Relaxed structures: Fm-3m KF(100) on Ima2 Ca2Ga2O5(110)

6 cells of KF(100) on 2 of Ca2Ga2O5(110), with [03-1] along [1-1-1]; the film is strained by +1.3% and −1.4% in the plane and +0.3% along its normal. The learned potential PET-MAD placed the film on the substrate, for up to three pairs of terminations. DFT then relaxed up to 6 Å on each side of the interface, with the rest of the substrate held and the rest of the film rigid, and the same atoms of each slab alone.

The interface (32 Ca, 42 F, 32 Ga, 42 K and 80 O atoms), relaxed in r2SCAN+rVV10:
228
Lattice="-2.6728 7.8013 0 -10.6912 0 0 0 0 53.76" pbc="T T F"
O -1.563 0.519 7.251
Ga -10.686 0.812 7.94
O -5.385 2.517 7.959
Ca -3.352 1.473 8.11
O -9.862 2.453 8.056
Ca -7.494 1.757 8.234
O -10.671 5.277 9.208
O -12.499 7.59 9.184
O -9.477 7.743 9.186
Ga -10.823 3.482 9.289
Ga -5.49 3.668 9.341
O -4.842 5.369 9.267
O -6.678 7.617 9.4
O -2.012 3.152 9.483
Ca -8.175 5.833 9.488
O -7.383 3.564 9.711
Ca -2.578 5.459 9.715
Ga -10.746 6.941 10.23
Ga -5.382 6.817 10.418
O -4.661 2.842 10.879
O -10.115 2.913 10.934
Ca -5.521 0.661 11.031
Ca -10.623 0.673 11.194
Ga -2.79 2.662 11.166
Ga -8.231 2.843 11.223
O -2.256 0.942 11.408
O -7.923 1.056 11.453
O -3.881 6.322 11.549
O -11.938 6.294 11.567
O -9.277 6.293 11.566
O -6.547 6.113 11.675
O -2.454 3.914 12.481
Ca -5.274 4.396 12.531
Ca -10.643 4.487 12.516
O -7.852 3.92 12.628
Ga -7.948 5.932 12.927
Ga -2.594 5.975 12.941
O -10.442 0.222 13.307
O -5.097 0.222 13.307
Ca -10.676 7.476 13.361
Ca -5.33 7.476 13.361
O -11.962 5.658 14.344
O -9.289 5.677 14.294
O -6.616 5.658 14.344
O -3.943 5.677 14.294
O -10.442 3.195 14.444
O -5.097 3.195 14.444
Ga -10.859 1.429 14.606
Ga -5.513 1.429 14.606
Ca -8.003 3.567 14.848
Ca -2.657 3.567 14.848
O -7.389 1.323 14.884
O -2.043 1.323 14.884
Ga -10.613 4.971 15.544
Ga -5.267 4.971 15.544
O -10.062 0.819 16.203
O -4.716 0.819 16.203
Ca -8.003 6.376 16.239
Ca -2.657 6.376 16.239
Ga -8.186 0.713 16.481
Ga -2.841 0.713 16.481
O -10.442 6.748 16.644
O -5.097 6.748 16.644
O -11.962 4.285 16.744
O -6.616 4.285 16.744
O -9.289 4.266 16.793
O -3.943 4.266 16.793
Ca -10.676 2.467 17.727
Ca -5.33 2.467 17.727
O -7.77 1.92 17.78
O -2.424 1.92 17.78
Ga -7.94 3.977 18.145
Ga -2.595 3.977 18.145
O -7.77 6.034 18.51
O -2.424 6.034 18.51
Ca -10.676 5.488 18.564
Ca -5.33 5.488 18.564
O -9.289 3.688 19.497
O -6.616 3.67 19.547
O -3.943 3.688 19.497
O -1.271 3.67 19.547
O -10.442 1.206 19.647
O -5.097 1.206 19.647
Ga -8.186 7.242 19.81
Ga -2.841 7.242 19.81
Ca -8.003 1.578 20.051
Ca -2.657 1.578 20.051
O -10.062 7.135 20.088
O -4.716 7.135 20.088
Ga -10.613 2.983 20.747
Ga -5.267 2.983 20.747
Ca -8.003 4.388 21.442
Ca -2.657 4.388 21.442
O -12.734 6.631 21.406
O -7.389 6.631 21.406
Ga -10.859 6.525 21.684
Ga -5.513 6.525 21.684
O -10.442 4.759 21.847
O -5.097 4.759 21.847
O -6.616 2.296 21.947
O -1.271 2.296 21.947
O -9.289 2.277 21.996
O -3.943 2.277 21.996
Ca -5.302 0.477 22.936
Ca -10.707 0.439 22.988
O -10.452 7.747 22.953
O -5.099 7.722 22.993
Ga -7.939 1.984 23.328
Ga -2.583 2.004 23.349
Ca -10.659 3.494 23.738
O -7.831 4.008 23.736
O -2.402 4.025 23.701
Ca -5.314 3.504 23.76
O -6.601 1.658 24.715
O -3.942 1.733 24.669
O -1.225 1.739 24.72
O -9.261 1.64 24.757
O -7.797 6.965 24.806
O -2.422 6.903 24.852
Ga -8.245 5.23 25.025
Ga -2.774 5.147 25.059
Ca -10.773 7.341 25.122
O -10.121 5.129 25.34
Ca -5.29 7.37 25.28
O -4.647 5.085 25.381
Ga -5.266 0.989 25.947
Ga -10.622 1.191 26.077
Ca -7.895 2.359 26.537
O -7.431 4.595 26.603
Ca -2.758 2.229 26.659
O -2.015 4.55 26.743
Ga -5.537 4.432 26.912
Ga -10.812 4.477 26.968
O -6.659 0.265 27.093
O -3.939 0.333 27.054
O -1.31 0.524 27.088
O -5.269 2.669 27.088
O -9.383 0.104 27.235
O -10.178 2.791 27.164
Ca -3.161 6.422 27.821
Ca -7.542 6.429 27.981
Ga -10.614 7.393 28.144
O -5.277 5.632 28.213
O -10.267 5.62 28.328
K -10.856 1.392 29.518
K -5.115 1.463 29.552
F -7.894 0.598 29.743
F -2.589 6.409 30.028
F -7.927 6.437 30.231
K -8.023 3.761 30.45
F -2.661 1.261 30.492
K -2.734 3.785 30.579
K -5.279 6.408 30.636
F -10.66 3.548 30.799
F -5.427 3.695 30.774
K -10.674 6.02 30.844
K -2.653 1.203 33.122
F -8.027 3.782 33.118
K -7.983 1.174 33.239
F -2.652 3.835 33.191
K -7.953 6.404 33.185
F -10.618 1.11 33.322
F -5.357 1.132 33.311
K -10.682 3.657 33.309
K -5.339 3.714 33.267
F -10.665 6.366 33.314
F -5.305 6.374 33.254
K -2.671 6.409 33.259
K -10.668 1.167 35.888
F -7.995 1.167 35.888
K -5.322 1.167 35.888
F -2.649 1.167 35.888
F -10.668 3.767 35.888
K -7.995 3.767 35.888
F -5.322 3.767 35.888
K -2.649 3.767 35.888
K -10.668 6.368 35.888
F -7.995 6.368 35.888
K -5.322 6.368 35.888
F -2.649 6.368 35.888
F -10.668 1.167 38.534
K -7.995 1.167 38.534
F -5.322 1.167 38.534
K -2.649 1.167 38.534
K -10.668 3.767 38.534
F -7.995 3.767 38.534
K -5.322 3.767 38.534
F -2.649 3.767 38.534
F -10.668 6.368 38.534
K -7.995 6.368 38.534
F -5.322 6.368 38.534
K -2.649 6.368 38.534
K -10.668 1.167 41.18
F -7.995 1.167 41.18
K -5.322 1.167 41.18
F -2.649 1.167 41.18
F -10.668 3.767 41.18
K -7.995 3.767 41.18
F -5.322 3.767 41.18
K -2.649 3.767 41.18
K -10.668 6.368 41.18
F -7.995 6.368 41.18
K -5.322 6.368 41.18
F -2.649 6.368 41.18
F -10.668 1.172 43.838
K -7.985 1.174 43.827
F -5.322 1.172 43.838
K -2.64 1.174 43.827
K -10.658 3.775 43.827
F -7.995 3.772 43.838
K -5.312 3.775 43.827
F -2.65 3.772 43.838
F -10.668 6.373 43.838
K -7.985 6.375 43.827
F -5.322 6.373 43.838
K -2.64 6.375 43.827
K -10.668 1.167 46.475
F -7.997 1.166 46.453
K -5.322 1.167 46.475
F -2.651 1.166 46.453
F -10.669 3.766 46.453
K -7.995 3.767 46.475
F -5.324 3.766 46.453
K -2.65 3.767 46.475
K -10.668 6.367 46.475
F -7.997 6.367 46.453
K -5.323 6.367 46.475
F -2.651 6.367 46.453

The strained slab of Fm-3m KF(100) alone (42 F and 42 K atoms), relaxed in r2SCAN+rVV10:
84
Lattice="-2.6728 7.8013 0 -10.6912 0 0 0 0 30.24" pbc="T T F"
K -10.671 1.187 7.179
F -7.999 1.186 7.196
K -5.325 1.187 7.179
F -2.653 1.186 7.196
F -10.672 3.787 7.196
K -7.998 3.787 7.179
F -5.326 3.787 7.196
K -2.653 3.787 7.179
K -10.671 6.387 7.179
F -7.999 6.387 7.196
K -5.326 6.387 7.179
F -2.653 6.387 7.196
F -10.672 1.187 9.822
K -7.998 1.187 9.829
F -5.326 1.187 9.822
K -2.652 1.187 9.829
K -10.671 3.787 9.829
F -7.999 3.787 9.822
K -5.325 3.787 9.829
F -2.653 3.787 9.822
F -10.672 6.388 9.822
K -7.998 6.387 9.829
F -5.326 6.388 9.822
K -2.652 6.387 9.829
K -10.671 1.186 12.474
F -7.998 1.186 12.474
K -5.325 1.186 12.474
F -2.652 1.186 12.474
F -10.671 3.787 12.474
K -7.998 3.787 12.474
F -5.325 3.787 12.474
K -2.652 3.787 12.474
K -10.671 6.387 12.474
F -7.998 6.387 12.474
K -5.325 6.387 12.474
F -2.652 6.387 12.474
F -10.671 1.186 15.12
K -7.998 1.186 15.12
F -5.325 1.186 15.12
K -2.652 1.186 15.12
K -10.671 3.787 15.12
F -7.998 3.787 15.12
K -5.325 3.787 15.12
F -2.652 3.787 15.12
F -10.671 6.387 15.12
K -7.998 6.387 15.12
F -5.325 6.387 15.12
K -2.652 6.387 15.12
K -10.671 1.186 17.766
F -7.998 1.186 17.766
K -5.325 1.186 17.766
F -2.652 1.186 17.766
F -10.671 3.787 17.766
K -7.998 3.787 17.766
F -5.325 3.787 17.766
K -2.652 3.787 17.766
K -10.671 6.387 17.766
F -7.998 6.387 17.766
K -5.325 6.387 17.766
F -2.652 6.387 17.766
F -10.671 1.192 20.424
K -7.988 1.194 20.413
F -5.325 1.192 20.424
K -2.643 1.194 20.413
K -10.661 3.794 20.413
F -7.998 3.792 20.424
K -5.315 3.794 20.413
F -2.653 3.792 20.424
F -10.671 6.392 20.424
K -7.988 6.394 20.413
F -5.325 6.392 20.424
K -2.643 6.394 20.413
F -8 1.185 23.039
F -2.654 1.185 23.039
F -10.672 3.786 23.039
F -5.327 3.786 23.039
F -8 6.386 23.039
F -2.654 6.386 23.039
K -10.671 1.186 23.061
K -5.325 1.186 23.061
K -7.998 3.786 23.061
K -2.653 3.786 23.061
K -10.671 6.387 23.061
K -5.325 6.387 23.061
